Relaxed crystal structures

Dy3Rh2In3 (P-62m), relaxed in r2SCAN:
{"group": "P-62m", "cell": {"a": 7.514, "c": 3.683}, "sites": [["Dy", "3f", 0.4208, 0, 0], ["Rh", "2d", "1/3", "2/3", 0.5], ["In", "3g", 0.7646, 0, 0.5]]}

SmRhIn2 (Cmcm), relaxed in r2SCAN:
{"group": "Cmcm", "cell": {"a": 4.434, "b": 10.185, "c": 7.837}, "sites": [["Sm", "4c", 0, 0.0674, 0.25], ["Rh", "4c", 0, 0.7868, 0.25], ["In", "8f", 0, 0.3546, 0.051]]}

InGaTe2 (I4/mcm), relaxed in r2SCAN:
{"group": "I4/mcm", "cell": {"a": 8.539, "c": 6.786}, "sites": [["In", "4a", 0, 0, 0.25], ["Ga", "4b", 0, 0.5, 0.25], ["Te", "8h", 0.1688, 0.6688, 0]]}

InGaTe2 (P63mc), relaxed in r2SCAN:
{"group": "P6_3mc", "cell": {"a": 4.209, "c": 18.058}, "sites": [["Ga", "2b", "1/3", "2/3", 0.175], ["In", "2b", "1/3", "2/3", 0.32], ["Te", "2b", "1/3", "2/3", 0.6079], ["Te", "2b", "1/3", "2/3", 0.8996]]}

InTe (I4/mcm), relaxed in r2SCAN:
{"group": "I4/mcm", "cell": {"a": 8.6, "c": 7.209}, "sites": [["In", "4a", 0, 0, 0.25], ["In", "4b", 0, 0.5, 0.25], ["Te", "8h", 0.1795, 0.6795, 0]]}

SmIrIn2 (Cmcm), relaxed in r2SCAN:
{"group": "Cmcm", "cell": {"a": 4.361, "b": 10.301, "c": 7.959}, "sites": [["Sm", "4c", 0, 0.0702, 0.25], ["Ir", "4c", 0, 0.7806, 0.25], ["In", "8f", 0, 0.3552, 0.0513]]}

NdIrIn2 (Cmcm), relaxed in r2SCAN:
{"group": "Cmcm", "cell": {"a": 4.402, "b": 10.409, "c": 7.954}, "sites": [["Nd", "4c", 0, 0.0693, 0.25], ["Ir", "4c", 0, 0.7817, 0.25], ["In", "8f", 0, 0.3539, 0.0517]]}

LaRhIn2 (Cmcm), relaxed in r2SCAN:
{"group": "Cmcm", "cell": {"a": 4.582, "b": 10.181, "c": 7.968}, "sites": [["La", "4c", 0, 0.0605, 0.25], ["Rh", "4c", 0, 0.7997, 0.25], ["In", "8f", 0, 0.3494, 0.0496]]}

InGaSe2 (I4/mcm), relaxed in r2SCAN:
{"group": "I4/mcm", "cell": {"a": 8.121, "c": 6.329}, "sites": [["In", "4a", 0, 0, 0.25], ["Ga", "4b", 0, 0.5, 0.25], ["Se", "8h", 0.1609, 0.6609, 0]]}
